Relaxed crystal structures

Sr3Al3Si2 (Cmcm), relaxed in r2SCAN:
{"group": "Cmcm", "cell": {"a": 4.216, "b": 12.285, "c": 16.567}, "sites": [["Sr", "4c", 0, 0.0357, 0.25], ["Sr", "8f", 0, 0.3402, 0.0936], ["Al", "4c", 0, 0.7545, 0.25], ["Al", "8f", 0, 0.0677, 0.0567], ["Si", "8f", 0, 0.3638, 0.6196]]}
